Relaxed crystal structures

ZrCl4 (Pca21), relaxed in r2SCAN+rVV10:
{"group": "Pca2_1", "cell": {"a": 6.217, "b": 7.328, "c": 11.905}, "sites": [["Zr", "4a", 0.0782, 0.1671, 0], ["Cl", "4a", 0.075, 0.6332, 0.3711], ["Cl", "4a", 0.0915, 0.111, 0.3852], ["Cl", "4a", 0.226, 0.3711, 0.128], ["Cl", "4a", 0.2494, 0.8918, 0.6164]]}

Rb2ZrCl6 (Fm-3m), relaxed in r2SCAN+rVV10:
{"group": "Fm-3m", "cell": {"a": 10.053}, "sites": [["Rb", "8c", 0.25, 0.25, 0.25], ["Zr", "4a", 0, 0, 0], ["Cl", "24e", 0.2455, 0, 0]]}

HfZrCl8 (P2), relaxed in r2SCAN+rVV10:
{"group": "P2", "cell": {"a": 6.296, "b": 7.325, "c": 6.194, "beta": 108.98}, "sites": [["Zr", "1a", 0, 0.166, 0], ["Hf", "1b", 0, 0.8342, 0.5], ["Cl", "2e", 0.2302, 0.1072, 0.7451], ["Cl", "2e", 0.7411, 0.367, 0.7657], ["Cl", "2e", 0.7705, 0.8885, 0.7513], ["Cl", "2e", 0.2541, 0.6324, 0.7336]]}

ZrCl4 (P2/c), relaxed in r2SCAN+rVV10:
{"group": "P2/c", "cell": {"a": 6.307, "b": 7.34, "c": 6.214, "beta": 109.05}, "sites": [["Zr", "2e", 0, 0.1672, 0.25], ["Cl", "4g", 0.2306, 0.1094, 0.9973], ["Cl", "4g", 0.2573, 0.3684, 0.4852]]}

CsZr2Cl9 (R3m), relaxed in r2SCAN+rVV10:
{"group": "R3m", "cell": {"a": 7.323, "c": 26.573}, "sites": [["Cs", "3a", 0, 0, 0.6667], ["Zr", "3a", 0, 0, 0.0696], ["Zr", "3a", 0, 0, 0.9304], ["Cl", "9b", 0.1498, 0.8502, 0], ["Cl", "9b", 0.8347, 0.1653, 0.1096], ["Cl", "9b", 0.8345, 0.1655, 0.8905]]}

Cs2ZrCl6 (P-3m1), relaxed in r2SCAN+rVV10:
{"group": "P-3m1", "cell": {"a": 7.24, "c": 5.927}, "sites": [["Zr", "1a", 0, 0, 0], ["Cs", "2d", "1/3", "2/3", 0.7349], ["Cl", "6i", 0.1628, 0.8372, 0.2357]]}
